Relaxed crystal structures

Mg2TiO4 (Imma), relaxed in HSE06:
{"group": "Imma", "cell": {"a": 5.925, "b": 5.959, "c": 8.458}, "sites": [["Mg", "4c", 0.25, 0.25, 0.25], ["Mg", "4e", 0, 0.25, 0.6367], ["Ti", "4a", 0, 0, 0], ["O", "8h", 0, 0.0145, 0.226], ["O", "8i", 0.2238, 0.25, 0.0017]]}

MgSiO3 (P21/c), relaxed in HSE06:
{"group": "P2_1/c", "cell": {"a": 9.638, "b": 8.846, "c": 5.182, "beta": 108.64}, "sites": [["Mg", "4e", 0.2511, 0.6524, 0.2191], ["Mg", "4e", 0.2544, 0.0102, 0.2159], ["Si", "4e", 0.0439, 0.3403, 0.296], ["Si", "4e", 0.5525, 0.8371, 0.2325], ["O", "4e", 0.8673, 0.3393, 0.1844], ["O", "4e", 0.1237, 0.4995, 0.3238], ["O", "4e", 0.1059, 0.2805, 0.6164], ["O", "4e", 0.3752, 0.8403, 0.1262], ["O", "4e", 0.6347, 0.9825, 0.3891], ["O", "4e", 0.6037, 0.6959, 0.4582]]}

MgSiO3 (Pbcn), relaxed in HSE06:
{"group": "Pbcn", "cell": {"a": 9.269, "b": 8.767, "c": 5.323}, "sites": [["Mg", "4c", 0, 0.0982, 0.75], ["Mg", "4c", 0, 0.2607, 0.25], ["Si", "8d", 0.2923, 0.0906, 0.064], ["O", "8d", 0.1183, 0.0939, 0.0767], ["O", "8d", 0.3778, 0.2479, 0.0678], ["O", "8d", 0.3485, 0.9752, 0.2878]]}

MgGeO3 (C2/c), relaxed in HSE06:
{"group": "C2/c", "cell": {"a": 9.626, "b": 8.958, "c": 5.167, "beta": 101.13}, "sites": [["Mg", "4e", 0, 0.0933, 0.25], ["Mg", "4e", 0, 0.7316, 0.25], ["Ge", "8f", 0.1999, 0.4057, 0.2893], ["O", "8f", 0.1162, 0.0906, 0.6316], ["O", "8f", 0.1167, 0.2576, 0.1185], ["O", "8f", 0.1401, 0.4311, 0.5961]]}
